Relaxed point defects in Sr3P2H4 (R-3m)

Each is one defect in a periodic cell, named by the atoms that it adds and removes. Nearby atoms may have rearranged, and its site needn't be the most stable one. Unless it was free, the lattice is the bulk crystal's, which may come from another functional.

P in place of one Sr atom (H28P15Sr20, charge +1), relaxed in r2SCAN+rVV10:
63
Lattice="-9.0851 -7.8679 0 2.2713 -11.8019 0 -2.2713 -6.5566 9.9307" pbc="T T T"
Sr -4.54 -15.833 0.041
Sr -6.907 -11.752 0.05
Sr -2.184 -11.752 0.039
Sr -6.81 -19.67 0.114
Sr -4.515 -7.928 0.094
Sr 0.045 -7.817 0.093
Sr -2.33 -3.931 0.098
P -4.539 -13.115 1.402
P -6.791 -17.013 1.672
P -0.043 -13.122 1.672
P -6.786 -9.218 1.685
P -2.183 -9.186 1.659
P -4.585 -5.315 1.662
P -0.036 -5.179 1.676
H -4.553 -13.097 2.83
H -2.313 -17.055 3.095
H -6.762 -16.944 3.105
H -9.07 -13.067 3.11
H -0.124 -13.113 3.105
H -6.744 -9.28 3.117
H -2.224 -9.222 3.093
Sr -2.275 -6.567 3.339
Sr -4.581 -18.437 3.383
Sr -6.783 -14.374 3.364
Sr -2.332 -14.432 3.364
Sr -4.492 -10.538 3.359
Sr 0.091 -10.489 3.391
Sr -9.142 -10.411 3.388
H -6.809 -19.673 3.943
H -0.162 -15.745 4.117
H -8.983 -15.615 4.115
H -4.565 -15.444 4.146
H -2.499 -11.973 4.141
H -4.436 -8.004 4.113
H -6.509 -11.953 4.152
H -0.872 -10.02 5.542
H -3.747 -17.869 5.561
H -9.044 -11.396 5.567
H -2.262 -6.551 5.806
H -6.815 -14.533 5.918
H -2.181 -14.36 5.913
H -4.643 -10.433 5.908
Sr 0.081 -15.832 6.544
Sr -4.485 -7.757 6.542
Sr -9.212 -15.743 6.55
Sr -4.387 -15.702 6.563
Sr -6.851 -11.939 6.561
Sr -2.386 -11.688 6.554
H -6.84 -9.178 6.636
H -6.796 -17.043 6.656
H -0.026 -13.091 6.663
H -4.539 -13.12 6.921
H -2.242 -17.024 6.961
H -9.056 -13.159 6.964
H -2.291 -9.186 6.967
P -6.831 -19.664 7.286
P -8.659 -20.718 7.999
P -4.992 -20.719 7.981
P -6.824 -17.552 7.996
P -2.181 -16.957 8.39
P -9.05 -13.225 8.393
P -4.538 -13.114 8.358
P -2.396 -9.142 8.395

P in place of one Sr atom (H28P15Sr20, charge +3), loosely relaxed in r2SCAN+rVV10:
63
Lattice="-9.0851 -7.8679 0 2.2713 -11.8019 0 -2.2713 -6.5566 9.9307" pbc="T T T"
Sr -6.807 -19.67 0.04
Sr -2.072 -11.736 0.047
Sr -4.549 -7.892 0.025
Sr 0.034 -7.867 0.023
Sr -2.276 -3.914 0.029
Sr -4.582 -15.931 0.057
Sr -6.965 -11.666 0.059
P -4.527 -13.106 1.236
P -2.289 -9.154 1.555
P -0.005 -5.288 1.563
P -4.5 -5.24 1.552
P -6.816 -17.137 1.765
P 0.078 -13.077 1.763
P -6.88 -9.136 1.772
H -4.585 -13.121 2.666
H -2.145 -16.923 2.979
H -9.044 -13.266 2.992
H -2.425 -9.141 2.982
H -6.805 -17.095 3.207
H 0.028 -13.08 3.204
H -6.856 -9.162 3.214
Sr -4.326 -18.259 3.293
Sr -6.758 -14.457 3.303
Sr -2.287 -14.358 3.291
Sr -9.108 -10.717 3.29
Sr -4.585 -10.535 3.298
Sr -0.184 -10.362 3.3
Sr -2.27 -6.562 3.282
H -4.453 -15.505 4.049
H -2.504 -11.839 4.049
H -4.447 -7.889 4.043
H -0.018 -7.797 4.047
H -2.317 -4.002 4.042
H -6.647 -12.008 4.055
H -4.097 -18.042 5.661
H -9.033 -10.994 5.669
H -0.463 -10.279 5.669
H -6.806 -14.635 5.843
H -2.096 -14.304 5.833
H -4.734 -10.391 5.838
H -2.266 -6.553 5.752
H -6.846 -19.668 6.185
Sr -9.205 -15.777 6.48
Sr 0.099 -15.819 6.478
Sr -4.38 -15.693 6.498
Sr -6.848 -11.946 6.505
Sr -2.379 -11.688 6.5
Sr -4.511 -7.74 6.477
H -4.735 -20.92 6.644
H -6.777 -17.214 6.652
H 0.112 -12.993 6.667
H -4.535 -13.116 6.846
H -2.192 -17.011 6.871
H -9.075 -13.208 6.872
H -2.342 -9.137 6.871
P -6.831 -19.665 7.586
P -4.969 -20.753 8.043
P -8.699 -20.727 8.065
P -6.8 -17.51 8.051
P -2.168 -16.954 8.302
P -9.048 -13.232 8.303
P -4.536 -13.112 8.286
P -2.393 -9.137 8.301

P in place of one Sr atom (H28P15Sr20, charge -1), loosely relaxed in r2SCAN+rVV10:
63
Lattice="-9.0851 -7.8679 0 2.2713 -11.8019 0 -2.2713 -6.5566 9.9307" pbc="T T T"
Sr -6.801 -11.741 0.021
Sr -4.549 -7.899 0.036
Sr 0.051 -7.821 0.025
Sr -2.345 -3.916 0.04
Sr -6.828 -19.631 0.117
Sr -4.629 -15.704 0.135
P -0.086 -13.093 1.594
P -0.052 -5.154 1.623
P -6.854 -16.985 1.731
P -4.58 -13.066 1.7
P -6.805 -9.17 1.717
P -2.207 -9.152 1.665
P -4.592 -5.259 1.69
H -0.165 -13.132 3.024
H -2.259 -17.047 3.126
H -4.55 -13.089 3.132
H -9.128 -13.005 3.061
H -2.225 -9.148 3.101
H -6.84 -16.926 3.165
H -6.83 -9.183 3.152
Sr -4.611 -18.357 3.387
Sr -2.346 -14.418 3.387
Sr -6.892 -14.291 3.392
Sr 0.018 -10.511 3.402
Sr -9.165 -10.447 3.4
Sr -4.511 -10.442 3.377
Sr -2.22 -6.534 3.355
H -6.845 -19.702 3.952
H -4.675 -15.623 4.135
H -9.015 -15.539 4.134
H -4.37 -7.942 4.12
H -0.153 -15.495 4.161
H -2.295 -11.909 4.151
H -6.653 -11.686 4.154
H -9.114 -12.17 5.263
H -3.87 -17.985 5.626
H -0.869 -9.919 5.572
H -6.796 -14.327 5.835
H -2.341 -6.485 5.817
H -2.391 -14.412 5.859
H -4.579 -10.401 5.888
H -7.204 -21.839 6.218
Sr -4.432 -7.757 6.535
Sr -4.581 -15.734 6.601
Sr -0.01 -15.747 6.597
Sr -9.115 -15.594 6.589
Sr -6.894 -11.891 6.564
Sr -2.273 -11.719 6.604
H -4.643 -20.428 6.698
H -4.537 -13.097 6.896
P -7.286 -20.586 6.988
H -2.346 -17 6.963
H -9.136 -12.948 7.003
H -2.149 -9.184 6.991
H -6.937 -17.85 7.181
P -5.166 -20.867 7.943
P -8.988 -20.966 8.248
P -6.885 -16.932 8.275
P -4.542 -13.061 8.331
P -2.287 -17.039 8.393
P -9.114 -13.046 8.442
P -2.37 -9.106 8.408
Sr -4.667 -18.303 9.928

P in place of one Sr atom (H28P15Sr20, charge -3), loosely relaxed in r2SCAN+rVV10:
63
Lattice="-9.0851 -7.8679 0 2.2713 -11.8019 0 -2.2713 -6.5566 9.9307" pbc="T T T"
Sr 0.058 -7.892 0.011
Sr -2.374 -3.959 0.041
Sr -6.806 -19.734 0.164
P -6.784 -17.056 1.686
P -4.524 -13.172 1.704
P -0.062 -13.202 1.705
P -6.742 -9.299 1.679
P -2.183 -9.281 1.656
P -4.603 -5.402 1.667
P -0.041 -5.257 1.658
H -2.353 -17.229 3.102
H -6.803 -17.021 3.117
H -9.153 -13.192 3.092
H -4.52 -13.181 3.136
H -0.071 -13.186 3.138
H -6.698 -9.277 3.113
H -2.155 -9.273 3.093
Sr -9.076 -10.533 3.341
Sr -2.311 -14.596 3.391
Sr -6.827 -14.438 3.386
Sr -4.423 -10.574 3.375
Sr -2.314 -6.665 3.377
Sr -4.626 -18.44 3.514
Sr 0.087 -10.554 3.523
H -6.78 -19.865 3.724
H -9.041 -15.564 4.126
H -4.633 -15.602 4.132
H -6.668 -11.836 4.123
H -4.461 -8.153 4.148
H -2.431 -4.036 4.132
H -2.155 -12.09 4.177
H -3.103 -17.668 5.311
H -1.414 -9.766 5.349
H -6.856 -16.508 5.42
H -9.125 -11.322 5.6
H -2.347 -14.501 5.844
H -6.848 -14.322 5.837
H -4.467 -10.693 5.81
H -2.251 -6.6 5.84
P -6.825 -17.812 6.072
Sr -9.125 -15.777 6.59
Sr -4.492 -15.827 6.576
Sr -0.049 -15.831 6.601
Sr -6.855 -11.864 6.578
Sr -2.306 -11.835 6.612
Sr -4.382 -7.924 6.581
H -4.553 -13.189 6.915
H -2.347 -17.199 6.986
H -9.135 -13.126 6.98
H -2.143 -9.318 7.02
H -8.327 -20.5 7.199
H -5.55 -20.268 7.699
P -4.458 -21.036 8.172
P -6.81 -17.108 8.187
P -9.114 -21.055 8.251
P -4.548 -13.146 8.348
P -2.248 -17.118 8.422
P -9.11 -13.179 8.41
P -2.278 -9.232 8.456
Sr -6.784 -22.288 9.915
Sr -9.009 -18.452 9.919
Sr -4.57 -18.473 9.906
Sr -6.801 -14.579 9.905

P in place of one Sr atom (H28P15Sr20, charge +2, atomic moments summing to 0.2 μB), relaxed in r2SCAN+rVV10:
63
Lattice="-9.0851 -7.8679 0 2.2713 -11.8019 0 -2.2713 -6.5566 9.9307" pbc="T T T"
Sr -2.159 -11.785 0.049
Sr -4.556 -7.881 0.038
Sr 0.025 -7.878 0.038
Sr -2.266 -3.916 0.041
Sr -6.811 -19.67 0.07
Sr -4.579 -15.839 0.052
Sr -6.888 -11.715 0.055
P -4.541 -13.113 1.44
P -2.279 -9.165 1.569
P -0.004 -5.269 1.574
P -4.517 -5.243 1.563
P -6.812 -17.111 1.741
P 0.054 -13.095 1.74
P -6.859 -9.147 1.745
H -4.549 -13.101 2.881
H -2.151 -16.917 2.988
H -9.026 -13.266 3.001
H -2.423 -9.161 2.995
H -6.81 -17.056 3.181
H 0.005 -13.091 3.181
H -6.829 -9.174 3.186
Sr -4.36 -18.269 3.32
Sr -6.751 -14.446 3.328
Sr -2.283 -14.366 3.324
Sr -9.098 -10.686 3.324
Sr -4.587 -10.527 3.321
Sr -0.156 -10.386 3.324
Sr -2.268 -6.564 3.3
H -4.481 -15.567 4.075
H -6.684 -11.943 4.079
H -2.436 -11.838 4.069
H -4.436 -7.913 4.051
H 0.003 -7.769 4.053
H -2.356 -4.003 4.056
H -3.853 -17.944 5.61
H -9.067 -11.272 5.62
H -0.717 -10.097 5.608
H -2.266 -6.555 5.771
H -6.83 -19.674 5.868
H -6.804 -14.571 5.863
H -2.149 -14.334 5.859
H -4.676 -10.43 5.855
Sr 0.068 -15.83 6.502
Sr -9.198 -15.739 6.499
Sr -4.396 -15.72 6.534
Sr -6.864 -11.927 6.534
Sr -2.366 -11.683 6.529
Sr -4.489 -7.764 6.498
H -6.813 -17.185 6.556
H 0.096 -13.023 6.566
H -6.944 -9.106 6.552
H -2.245 -17.04 6.923
H -9.078 -13.145 6.927
H -4.537 -13.123 6.872
H -2.282 -9.165 6.925
P -6.822 -19.668 7.367
P -8.656 -20.708 7.961
P -4.998 -20.734 7.951
P -6.804 -17.558 7.953
P -4.538 -13.117 8.31
P -2.19 -16.986 8.351
P -9.07 -13.206 8.355
P -2.364 -9.137 8.352

P in place of one Sr atom (H28P15Sr20, charge -2, atomic moments summing to 0.4 μB), loosely relaxed in r2SCAN+rVV10:
63
Lattice="-9.0851 -7.8679 0 2.2713 -11.8019 0 -2.2713 -6.5566 9.9307" pbc="T T T"
Sr -2.268 -11.955 0.014
Sr -6.789 -11.927 0.041
Sr -4.533 -7.935 0.02
Sr -2.36 -3.953 0.036
Sr -6.821 -19.715 0.118
P -2.182 -9.264 1.618
P -6.783 -17.041 1.653
P -4.535 -13.175 1.689
P -0.041 -13.195 1.704
P -6.763 -9.274 1.651
P -4.597 -5.366 1.684
P -0.047 -5.247 1.67
H -2.327 -17.211 3.118
H -6.817 -17.022 3.086
H -9.126 -13.16 3.105
H -4.511 -13.188 3.12
H -0.054 -13.176 3.138
H -6.67 -9.259 3.084
H -2.212 -9.241 3.054
Sr -4.619 -18.433 3.444
Sr -2.304 -14.555 3.369
Sr -6.826 -14.435 3.364
Sr -4.441 -10.579 3.352
Sr -9.074 -10.507 3.358
Sr 0.067 -10.546 3.417
Sr -2.288 -6.637 3.354
H -6.796 -19.777 3.786
H -0.179 -15.812 4.126
H -9.019 -15.603 4.107
H -4.661 -15.631 4.122
H -2.219 -12.037 4.139
H -6.644 -11.837 4.12
H -4.415 -8.126 4.108
H -3.31 -17.749 5.383
H -6.977 -16.814 5.46
H -1.069 -9.905 5.467
H -9.121 -11.417 5.571
H -2.363 -14.496 5.812
H -6.845 -14.409 5.839
H -4.437 -10.626 5.804
H -2.257 -6.605 5.809
P -6.757 -17.993 6.312
Sr -4.461 -15.747 6.548
Sr -0.046 -15.825 6.59
Sr -9.128 -15.706 6.552
Sr -6.856 -11.864 6.571
Sr -2.277 -11.829 6.594
Sr -4.428 -7.917 6.559
H -4.547 -13.121 6.895
H -2.392 -17.204 6.977
H -9.114 -13.047 6.976
H -2.117 -9.31 7.005
H -8.265 -20.48 7.226
H -5.681 -20.336 7.941
P -9.094 -21.045 8.238
P -4.47 -21.038 8.154
P -6.827 -17.115 8.237
P -4.553 -13.146 8.33
P -2.29 -17.09 8.409
P -9.112 -13.183 8.402
P -2.263 -9.216 8.433
Sr -6.777 -22.289 9.902
Sr -2.203 -14.42 9.917

P in place of one H atom (H27P15Sr21, charge +2), loosely relaxed in r2SCAN+rVV10:
63
Lattice="-9.0851 -7.8679 0 2.2713 -11.8019 0 -2.2713 -6.5566 9.9307" pbc="T T T"
P -6.807 -16.945 1.551
P -2.374 -9.113 1.62
P 0.018 -5.292 1.568
P -4.493 -5.05 1.622
P -4.52 -12.953 1.672
P -7.233 -9.076 1.911
P 0.457 -13.012 1.97
H -7.023 -10.427 2.365
H 0.2 -14.282 2.6
H 0.013 -5.795 2.909
P -6.771 -20.239 3.017
H -6.811 -17.087 2.985
H -2.166 -16.839 3.06
H -4.574 -12.977 3.108
H -2.378 -9.093 3.057
Sr -4.415 -18.114 3.316
Sr -6.711 -14.435 3.307
Sr -0.11 -10.239 3.329
Sr -2.353 -6.523 3.325
Sr -2.31 -14.27 3.416
Sr -4.562 -10.389 3.437
Sr -9.054 -11.197 3.751
H -4.469 -15.637 4.142
H -4.56 -7.757 4.113
H -0.07 -7.768 4.107
H -6.73 -11.885 4.24
H -2.292 -11.649 4.162
H -2.308 -3.963 4.195
H -8.821 -18.282 5.698
H -4.726 -18.311 5.715
H -6.825 -14.457 5.781
H -2.309 -14.331 5.832
H -4.57 -10.401 5.846
H -2.29 -6.49 5.798
H -6.784 -22.296 6.01
Sr -6.791 -19.657 6.584
Sr -4.614 -15.671 6.629
Sr -9.043 -15.649 6.593
Sr -2.296 -11.776 6.633
Sr -4.515 -7.825 6.593
Sr -0.07 -15.685 6.676
Sr -6.765 -11.706 6.721
H -2.374 -17.049 6.818
H 0.016 -13.056 6.82
H -2.232 -9.175 6.78
H -6.887 -17.036 6.938
H -4.577 -13.074 6.87
H -9.042 -13.032 6.856
H -6.738 -9.07 6.916
P -2.229 -9.112 8.217
P -9.101 -20.902 8.258
P -2.324 -17.001 8.254
P -4.563 -13.051 8.309
P -9.089 -13.017 8.293
P -4.51 -20.891 8.351
P -6.802 -17.001 8.369
Sr -0.009 -18.256 9.765
Sr -6.817 -22.163 9.906
Sr -9.116 -18.329 9.87
Sr -4.544 -18.278 9.921
Sr -2.292 -14.396 9.871
Sr -6.854 -14.32 9.905
Sr -4.448 -10.418 9.889

P in place of one H atom (H27P15Sr21, charge +4), relaxed in r2SCAN+rVV10:
63
Lattice="-9.0851 -7.8679 0 2.2713 -11.8019 0 -2.2713 -6.5566 9.9307" pbc="T T T"
Sr -6.82 -11.839 0
P -2.472 -9.172 1.639
P 0.091 -5.429 1.642
P -4.44 -5.101 1.64
P -4.532 -13.126 1.691
P -6.827 -17.571 1.809
P 0.49 -12.872 1.83
P -7.274 -8.918 1.765
P -6.792 -19.669 2.591
H -6.539 -8.828 2.99
H -7.072 -17.038 3.116
H -2.033 -16.888 3.073
H -9.06 -13.405 3.076
H -4.536 -13.122 3.13
H -2.549 -9.049 3.072
H 0.093 -13.234 3.159
Sr -2.266 -6.553 3.326
Sr -6.738 -14.401 3.43
Sr -2.33 -14.388 3.428
Sr -4.563 -10.58 3.43
Sr -4.196 -18.08 3.501
Sr -9.026 -10.938 3.496
Sr -0.414 -10.319 3.49
H -4.646 -7.903 4.11
H 0.045 -7.926 4.115
H -2.237 -3.922 4.102
H -4.501 -15.688 4.165
H -6.779 -11.851 4.166
H -2.323 -11.803 4.161
H -6.824 -22.096 5.787
H -8.949 -18.489 5.785
H -4.747 -18.395 5.794
H -6.801 -14.419 5.835
H -2.27 -14.417 5.831
H -4.529 -10.506 5.841
H -2.291 -6.578 5.822
Sr -8.999 -15.703 6.596
Sr -0.07 -15.674 6.585
Sr -4.549 -7.959 6.592
Sr -6.818 -19.672 6.721
Sr -4.642 -15.701 6.675
H -9.037 -12.968 6.746
Sr -2.251 -11.899 6.676
Sr -6.723 -11.738 6.675
H -2.398 -17.069 6.761
H -2.181 -9.28 6.784
H -4.535 -13.115 6.893
H -6.868 -17.083 6.971
H 0.048 -13.146 6.977
H -6.806 -9.114 6.965
P -2.355 -17.073 8.196
P -9.063 -13.025 8.181
P -2.209 -9.234 8.219
P -4.542 -13.111 8.331
P -9.103 -21 8.41
P -4.513 -20.984 8.4
P -6.827 -17.022 8.405
Sr -2.26 -6.537 9.364
Sr -6.777 -22.287 9.915
Sr -4.566 -18.333 9.917
Sr -2.346 -14.525 9.882
Sr -6.869 -14.313 9.875
Sr -4.419 -10.51 9.891

P in place of one H atom (H27P15Sr21, charge -2), relaxed in r2SCAN+rVV10:
63
Lattice="-9.0851 -7.8679 0 2.2713 -11.8019 0 -2.2713 -6.5566 9.9307" pbc="T T T"
Sr -4.539 -15.685 0.028
Sr -6.76 -11.857 0.009
Sr -2.369 -11.843 0.009
P -6.837 -17.131 1.507
P -0.02 -13.104 1.498
P -6.904 -9.174 1.458
P -4.55 -5.284 1.61
P -2.27 -9.216 1.671
P 0.064 -5.203 1.73
P -4.546 -13.078 1.933
H -6.765 -17.16 2.936
H -0.16 -13.03 2.935
H -6.962 -9.28 2.894
H -2.305 -17.123 3.045
H -2.255 -9.18 3.111
H -9.026 -13.1 3.17
Sr -4.575 -18.498 3.32
Sr -6.766 -14.663 3.327
Sr 0.071 -10.551 3.304
Sr -9.221 -10.336 3.327
Sr -4.71 -10.173 3.331
Sr -2.255 -6.541 3.308
Sr -2.161 -14.473 3.359
H -6.869 -19.607 4.084
H -4.951 -16.237 4.149
H -0.022 -7.932 4.068
H -4.539 -7.687 4.085
H -2.21 -4.006 4.07
P -4.552 -12.914 4.195
H -0.727 -12.703 4.63
H -6.89 -9.864 4.695
H -2.267 -14.92 5.737
H -0.218 -10.302 5.714
H -4.113 -10.115 5.702
H -6.944 -22.422 5.762
H -4.564 -18.509 5.792
H -7.091 -14.419 5.764
H -2.277 -6.556 5.761
Sr -4.579 -15.668 6.438
Sr -6.761 -11.78 6.414
Sr -2.292 -11.821 6.391
Sr -6.76 -19.794 6.531
Sr -9.155 -15.745 6.563
Sr -0.032 -15.727 6.554
Sr -4.584 -7.849 6.569
H -6.812 -17.114 6.757
H -9.028 -13.061 6.827
H -4.511 -13.133 6.803
H -0.056 -13.069 6.823
H -6.807 -9.256 6.842
H -2.366 -16.961 6.862
H -2.388 -9.299 6.89
P -6.829 -17.086 8.193
P -4.55 -13.084 8.238
P -9.105 -20.988 8.259
P -4.528 -21.029 8.28
P -2.352 -17.053 8.29
P -9.091 -13.072 8.259
P -2.244 -9.203 8.309
Sr -6.833 -14.44 9.835
Sr -2.317 -6.564 9.793
Sr -2.291 -14.411 9.908
Sr -4.518 -10.504 9.912

P in place of one H atom (H27P15Sr21, charge +3, atomic moments summing to 0.5 μB), relaxed in r2SCAN+rVV10:
63
Lattice="-9.0851 -7.8679 0 2.2713 -11.8019 0 -2.2713 -6.5566 9.9307" pbc="T T T"
P -2.462 -9.17 1.629
P 0.038 -5.396 1.601
P -4.481 -5.091 1.623
P -6.846 -17.142 1.679
P -4.518 -13.091 1.673
P -7.236 -9.133 1.856
P 0.57 -12.991 1.972
H -6.254 -8.659 2.798
P -6.7 -19.985 2.875
H 0.004 -5.673 3.011
H -6.91 -17.024 3.11
H -2.11 -16.905 3.058
H -4.562 -13.12 3.109
H -2.497 -9.109 3.066
H 0.149 -13.635 3.179
Sr -2.32 -6.569 3.313
Sr -4.369 -18.026 3.388
Sr -6.751 -14.45 3.362
Sr -2.337 -14.371 3.431
Sr -4.573 -10.573 3.433
Sr -0.258 -10.27 3.379
Sr -9.001 -11.094 3.609
H -2.28 -11.774 4.139
H -4.748 -7.885 4.064
H -0.069 -7.849 4.127
H -4.483 -15.644 4.166
H -6.739 -11.927 4.223
H -2.273 -3.976 4.155
H -8.924 -18.395 5.739
H -4.771 -18.292 5.751
H -6.831 -14.48 5.804
H -2.289 -14.396 5.84
H -4.517 -10.471 5.844
H -2.359 -6.583 5.781
H -6.806 -22.214 5.893
Sr -6.81 -19.674 6.64
Sr -9.044 -15.694 6.597
Sr -0.093 -15.694 6.62
Sr -2.27 -11.819 6.649
Sr -4.523 -7.905 6.592
Sr -4.633 -15.703 6.664
Sr -6.751 -11.748 6.7
H -2.373 -17.086 6.815
H -9.081 -13.002 6.783
H -2.199 -9.191 6.844
H -4.545 -13.103 6.878
H 0.024 -13.109 6.885
H -6.769 -9.111 6.927
H -6.884 -17.073 6.954
P -2.339 -17.062 8.25
P -9.089 -13.036 8.22
P -9.116 -20.967 8.321
P -4.558 -13.089 8.316
P -2.227 -9.162 8.28
P -4.518 -20.952 8.364
P -6.83 -17.028 8.387
Sr -2.247 -6.458 9.637
Sr -6.816 -22.239 9.897
Sr -9.098 -18.394 9.92
Sr -4.572 -18.324 9.911
Sr -2.333 -14.477 9.874
Sr -6.876 -14.33 9.874
Sr -4.439 -10.481 9.896

P in place of one H atom (H27P15Sr21, charge -1, atomic moments summing to 0.4 μB), relaxed in r2SCAN+rVV10:
63
Lattice="-9.0851 -7.8679 0 2.2713 -11.8019 0 -2.2713 -6.5566 9.9307" pbc="T T T"
P -6.828 -17.106 1.507
P -0.007 -13.101 1.495
P -6.899 -9.166 1.46
P -4.554 -5.274 1.62
P -2.295 -9.241 1.668
P 0.069 -5.207 1.726
P -4.51 -13.103 1.943
H -6.77 -17.165 2.936
H -0.148 -13.01 2.93
H -6.998 -9.251 2.896
H -2.309 -17.127 3.056
H -2.265 -9.21 3.109
H -9.05 -13.069 3.167
Sr -4.586 -18.462 3.323
Sr -6.877 -14.677 3.328
Sr 0.074 -10.552 3.309
Sr -9.22 -10.331 3.331
Sr -4.752 -10.086 3.334
Sr -2.258 -6.547 3.303
Sr -2.097 -14.482 3.354
H -6.861 -19.6 4.083
P -4.556 -12.912 4.09
H -0.015 -7.927 4.074
H -4.545 -7.69 4.096
H -2.209 -4.005 4.076
H -4.988 -16.166 4.173
H -0.761 -12.68 4.61
H -6.887 -9.874 4.706
H -2.285 -14.876 5.748
H -0.183 -10.313 5.728
H -4.102 -10.226 5.673
H -6.951 -22.407 5.772
H -4.553 -18.473 5.798
H -7.071 -14.362 5.752
H -2.277 -6.57 5.762
Sr -2.247 -11.85 6.441
Sr -6.792 -11.776 6.443
Sr -6.753 -19.793 6.535
Sr -4.569 -15.722 6.505
Sr -9.152 -15.747 6.572
Sr -0.031 -15.728 6.562
Sr -4.572 -7.87 6.573
H -6.832 -17.145 6.785
H -9.048 -13.067 6.817
H -4.506 -13.129 6.798
H -0.013 -13.081 6.846
H -6.8 -9.257 6.838
H -2.344 -16.985 6.852
H -2.363 -9.308 6.869
P -6.831 -17.078 8.22
P -9.091 -13.078 8.249
P -4.551 -13.09 8.23
P -9.099 -20.995 8.281
P -4.522 -21.034 8.277
P -2.335 -17.066 8.281
P -2.256 -9.206 8.291
Sr -6.832 -14.429 9.833
Sr -2.31 -6.563 9.796
Sr -6.796 -22.278 9.919
Sr -9.072 -18.392 9.902
Sr -4.597 -18.403 9.897
Sr -2.303 -14.424 9.9
Sr -4.519 -10.51 9.908

H in place of one Sr atom (H29P14Sr20, charge -1), loosely relaxed in r2SCAN+rVV10:
63
Lattice="-9.0851 -7.8679 0 2.2713 -11.8019 0 -2.2713 -6.5566 9.9307" pbc="T T T"
Sr -4.464 -15.757 0.006
Sr -6.791 -11.726 0.001
Sr 0.007 -7.854 0.026
Sr -6.823 -19.672 0.062
P -6.784 -17.006 1.617
P -4.557 -13.128 1.599
P -2.208 -9.208 1.642
P -0.022 -5.187 1.603
P -0.045 -13.13 1.667
P -6.787 -9.179 1.654
P -4.565 -5.305 1.654
H -6.806 -16.936 3.05
H -4.62 -13.154 3.028
H -9.112 -13.088 3.038
H -2.281 -17.082 3.089
H -0.068 -13.134 3.103
H -6.756 -9.23 3.088
H -2.226 -9.192 3.078
Sr -6.831 -14.36 3.335
Sr -4.493 -10.519 3.305
Sr 0.062 -10.502 3.343
Sr -9.096 -10.446 3.342
Sr -2.275 -6.58 3.312
Sr -4.572 -18.39 3.354
Sr -2.316 -14.448 3.357
H -6.816 -19.653 4.034
H -0.167 -15.803 4.098
H -8.973 -15.622 4.085
H -4.624 -15.568 4.14
H -2.377 -11.946 4.103
H -6.658 -11.766 4.095
H -4.454 -8.01 4.105
H -3.767 -17.912 5.566
H -9.106 -11.311 5.573
H -0.731 -10.064 5.562
H -6.834 -14.328 5.79
H -4.496 -10.494 5.772
H -2.244 -6.572 5.777
H -2.173 -14.371 5.875
Sr 0.035 -15.9 6.537
Sr -2.363 -11.67 6.533
Sr -9.065 -15.728 6.564
Sr -4.53 -15.745 6.597
Sr -6.833 -11.79 6.562
Sr -4.541 -7.873 6.573
H -8.918 -20.872 6.689
H -2.36 -17.099 6.945
H -9.026 -13.096 6.949
H -4.557 -13.134 6.865
H -2.205 -9.126 6.941
H -5.184 -20.686 6.989
H -6.791 -17.765 7.004
P -9.029 -20.952 8.109
P -4.536 -20.993 8.227
P -6.815 -17.032 8.233
H -7.808 -20.268 8.321
P -4.502 -13.097 8.299
P -2.229 -17.014 8.369
P -9.086 -13.148 8.377
P -2.296 -9.15 8.369
Sr -4.586 -18.397 9.888
Sr -6.782 -14.494 9.905
Sr -4.619 -10.457 9.908

H in place of one Sr atom (H29P14Sr20, charge -3), loosely relaxed in r2SCAN+rVV10:
63
Lattice="-9.0851 -7.8679 0 2.2713 -11.8019 0 -2.2713 -6.5566 9.9307" pbc="T T T"
Sr -4.531 -15.66 0.006
Sr -6.746 -11.838 0.032
Sr -2.33 -11.836 0.008
Sr -4.507 -7.946 0.032
Sr 0.035 -7.792 0.014
Sr -2.353 -3.94 0.032
Sr -6.813 -19.667 0.238
P -6.825 -16.862 1.633
P -0.161 -13.21 1.664
P -4.531 -13.126 1.728
P -6.651 -9.263 1.701
P -2.144 -9.208 1.682
P -4.627 -5.352 1.707
P -0.038 -5.115 1.714
H -6.826 -19.68 2.586
H -2.403 -17.232 3.141
H -6.856 -16.884 3.073
H -0.159 -13.172 3.104
H -9.161 -12.947 3.149
H -6.657 -9.23 3.144
H -2.081 -9.195 3.115
H -4.545 -13.123 3.158
Sr -4.822 -18.438 3.359
Sr -2.362 -14.544 3.395
Sr -6.852 -14.3 3.401
Sr 0.201 -10.611 3.36
Sr -4.379 -10.534 3.41
Sr -9.091 -10.226 3.35
Sr -2.267 -6.571 3.389
H -0.25 -15.799 4.202
H -4.731 -15.641 4.18
H -9.008 -15.484 4.186
H -2.283 -12.021 4.181
H -6.554 -11.783 4.197
H -4.208 -8.107 4.219
H -6.858 -19.438 4.719
H -3.766 -17.989 5.525
H -0.76 -10.03 5.546
H -9.097 -11.225 5.57
H -2.392 -14.485 5.848
H -6.844 -14.32 5.856
H -4.447 -10.544 5.858
H -2.248 -6.535 5.869
Sr -4.546 -15.788 6.616
Sr -9.093 -15.723 6.64
Sr -6.833 -11.784 6.616
Sr -2.25 -11.786 6.614
Sr -4.486 -7.874 6.644
Sr 0.003 -15.759 6.653
H -4.543 -13.125 6.911
H -2.311 -17.088 6.988
H -9.075 -13.1 6.991
H -2.19 -9.224 7.016
H -8.46 -20.586 7.083
H -5.233 -20.644 7.129
H -6.807 -17.825 7.129
P -9.118 -20.997 8.285
P -4.485 -20.993 8.289
P -6.823 -17.009 8.3
P -4.55 -13.116 8.343
P -2.252 -17.039 8.42
P -9.089 -13.124 8.425
P -2.275 -9.162 8.448
